Relaxed structures from a DFT study of the aqueous cleavage of the Si-N bond of SiF3-N(SiH3)2 (a cluster model of silicon nitride) by HF2⁻; 3 further explicit waters

They can include metastable forms and fragments. Learned potentials proposed many of the starting structures.

The reactants' complex (5 F, 13 H, 1 N, 3 O and 3 Si atoms, charge -1, singlet), relaxed in B3LYP-D4 in a continuum of water:
25
pbc="F F F"
F 1.361 0.906 -1.12
Si 1.738 -0.471 -0.413
F 1.511 -1.67 -1.432
F 3.343 -0.349 -0.355
N 1.21 -0.723 1.165
Si -0.086 -1.831 1.626
Si 2.015 0.092 2.51
F -0.862 -0.563 -0.807
F -2.599 -2.111 -1.21
O -1.555 1.668 0.49
O -1.392 3.125 -1.924
O -0.897 0.654 -3.213
H -0.222 -2.917 0.637
H -1.37 -1.142 1.865
H 0.356 -2.413 2.921
H 3.073 -0.76 3.102
H 2.608 1.353 2.009
H 0.987 0.38 3.537
H -1.853 -1.461 -1.029
H -1.292 0.819 0.058
H -0.839 1.86 1.113
H -1.458 2.734 -1.025
H -1.228 2.338 -2.488
H -0.871 0.175 -2.352
H -1.679 0.306 -3.667

The products' complex (5 F, 13 H, 1 N, 3 O and 3 Si atoms, charge -1, singlet), relaxed in B3LYP-D4 in a continuum of water:
25
pbc="F F F"
F -0.456 0.768 -1.786
Si 0.15 -0.746 -2.238
F -0.448 -1.401 -0.772
F 0.819 -0.07 -3.637
N -1.385 0.597 1.113
Si -1.653 -0.102 2.679
Si -2.202 1.982 0.446
F -1.265 -1.171 -3.046
F 0.902 -2.219 -2.58
O 3.357 -2.238 -0.563
O 1.426 1.19 0.872
O 1.724 -0.268 -1.316
H -1.665 0.985 3.688
H -0.549 -1.05 2.969
H -2.938 -0.845 2.788
H -2.956 2.612 1.561
H -1.253 2.986 -0.092
H -3.16 1.606 -0.622
H 0.461 1.089 1.061
H 3.856 -1.995 0.233
H 2.873 -3.042 -0.314
H 1.552 2.137 0.702
H 2.312 -1.028 -1.04
H -1.108 -0.092 0.398
H 1.605 0.315 -0.505

An intermediate (5 F, 13 H, 1 N, 3 O and 3 Si atoms, charge -1, singlet), relaxed in B3LYP-D4 in a continuum of water:
25
pbc="F F F"
F -1.556 -0.353 1.726
Si -0.114 -1.267 1.484
F -0.297 -1.881 2.988
F 1.221 -2.282 1.228
N 0.812 0.166 1.184
Si 0.155 1.734 1.604
Si 2.434 0.018 0.542
F -0.911 -2.079 0.288
F 0.722 2.296 -1.895
O -0.964 0.612 -2.35
O -2.975 0.455 -0.505
O 0.141 -1.9 -2.33
H -0.95 2.176 0.724
H 1.252 2.726 1.49
H -0.318 1.76 3.01
H 3.39 -0.584 1.505
H 2.467 -0.764 -0.717
H 2.926 1.382 0.233
H -0.165 -2.164 -1.442
H -1.687 0.56 -1.673
H 0.015 1.589 -2.055
H -2.551 0.142 0.319
H -3.597 -0.247 -0.749
H -0.552 -0.288 -2.373
H 1.102 -1.807 -2.235

An intermediate (5 F, 13 H, 1 N, 3 O and 3 Si atoms, charge -1, singlet), relaxed in B3LYP-D4 in a continuum of water:
25
pbc="F F F"
F 1.812 1.135 1.632
Si 0.561 0.127 1.072
F 0.188 -0.375 2.654
F 1.729 -1.165 0.974
N -0.709 1.44 1.12
Si -1.071 2.318 -0.312
Si -1.512 1.74 2.611
F -0.613 -1.048 0.454
F 0.962 0.529 -0.568
O 0.465 -0.449 -3.02
O 2.019 -3.239 -0.657
O -0.213 -2.463 -1.601
H -2.195 3.257 -0.042
H -1.516 1.461 -1.447
H 0.051 3.156 -0.82
H -2.385 0.627 3.078
H -0.594 2.074 3.734
H -2.409 2.92 2.452
H -0.468 -1.933 -0.775
H -0.274 0.013 -3.446
H 0.657 0.062 -2.201
H 2.778 -3.106 -1.247
H 2.037 -2.479 -0.024
H 0.007 -1.731 -2.29
H 0.696 -2.874 -1.332

An intermediate (5 F, 13 H, 1 N, 3 O and 3 Si atoms, charge -1, singlet), relaxed in B3LYP-D4 in a continuum of water:
25
pbc="F F F"
F 0.201 -1.027 -1.872
Si -1.098 -1.355 -0.814
F -2.359 -1.575 0.297
F 0.009 -1.988 0.32
N -0.797 0.446 0
Si -1.533 0.63 1.639
Si -1.172 1.818 -1.112
F -2.165 -0.612 -1.899
F -1.343 -2.866 -1.497
O 2.001 1.041 0.671
O 1.938 -1.344 2.139
O 2.643 0.173 -1.892
H -1.146 -0.493 2.509
H -2.993 0.786 1.504
H -0.971 1.886 2.192
H -0.563 1.598 -2.433
H -2.634 2.005 -1.174
H -0.564 3.019 -0.489
H 1.524 -1.224 3.007
H 2.363 0.757 -0.199
H 2.097 0.253 1.251
H 1.211 -1.64 1.554
H 3.327 -0.512 -1.94
H 0.23 0.535 0.175
H 1.793 -0.313 -1.938

An intermediate (5 F, 13 H, 1 N, 3 O and 3 Si atoms, charge -1, singlet), relaxed in B3LYP-D4 in a continuum of water:
25
pbc="F F F"
F 1.46 1.449 0.998
Si -0.05 1.522 0.23
F -0.397 2.891 1.061
F -1.633 1.503 -0.378
N 0.656 1.603 -1.353
Si -0.394 1.66 -2.752
Si 2.398 1.595 -1.515
F 0.08 -3.808 2.31
F -2.075 -3.675 1.57
O -0.418 0.022 0.993
O 1.225 -1.461 2.186
O -2.559 -1.264 0.685
H -1.231 0.443 -2.89
H -1.275 2.854 -2.758
H 0.468 1.742 -3.957
H 2.714 1.68 -2.963
H 3.04 2.757 -0.854
H 3.014 0.347 -1.002
H -0.999 -3.751 1.941
H 0.282 -0.56 1.505
H -1.314 -0.492 0.842
H 1.397 -1.164 3.093
H 0.81 -2.362 2.27
H -2.405 -2.198 0.994
H -2.795 -1.332 -0.254

An intermediate (5 F, 13 H, 1 N, 3 O and 3 Si atoms, charge -1, singlet), relaxed in B3LYP-D4 in a continuum of water:
25
pbc="F F F"
F -0.055 -2.372 -0.439
Si 0.247 -0.741 -0.691
F 1.176 -1.018 -2.076
F -1.132 -0.598 -1.701
N 1.729 -0.599 0.336
Si 1.552 -0.33 2.035
Si 3.27 -0.897 -0.39
F -1.746 2.755 -1.078
F -0.744 -0.281 0.634
O 0.43 1.208 -1.091
O -3.268 0.937 -1.204
O -3.34 0.134 1.362
H 0.724 -1.356 2.722
H 0.982 1.004 2.367
H 2.897 -0.381 2.67
H 3.628 0.087 -1.446
H 4.32 -0.785 0.659
H 3.407 -2.257 -0.977
H -3.473 0.673 -0.265
H -2.623 0.251 -1.492
H 1.092 1.622 -0.514
H -2.479 1.981 -1.125
H -0.375 1.787 -1.067
H -3.814 -0.693 1.539
H -2.404 -0.129 1.233

An intermediate (5 F, 13 H, 1 N, 3 O and 3 Si atoms, charge -1, singlet), relaxed in B3LYP-D4 in a continuum of water:
25
pbc="F F F"
F -0.483 -2.088 0.999
Si 0.668 -0.886 1.401
F 1.77 0.318 1.896
F 1.327 -1.918 2.496
N 1.283 -0.856 -0.232
Si 2.484 0.335 -0.667
Si 0.697 -2.023 -1.387
F -3.145 -0.304 1.193
F -0.533 2.518 1.865
O -0.58 0.115 1.956
O -2.581 0.31 -1.058
O -1.061 2.499 -0.845
H 2.016 1.725 -0.444
H 3.782 0.146 0.027
H 2.746 0.196 -2.122
H 0.874 -3.426 -0.942
H 1.479 -1.857 -2.638
H -0.731 -1.822 -1.753
H -2.919 -0.048 0.216
H -1.499 -0.177 1.769
H -0.527 1.498 1.94
H -1.977 1.108 -1.014
H -2.051 -0.404 -1.451
H -0.209 2.444 -1.305
H -0.83 2.596 0.103
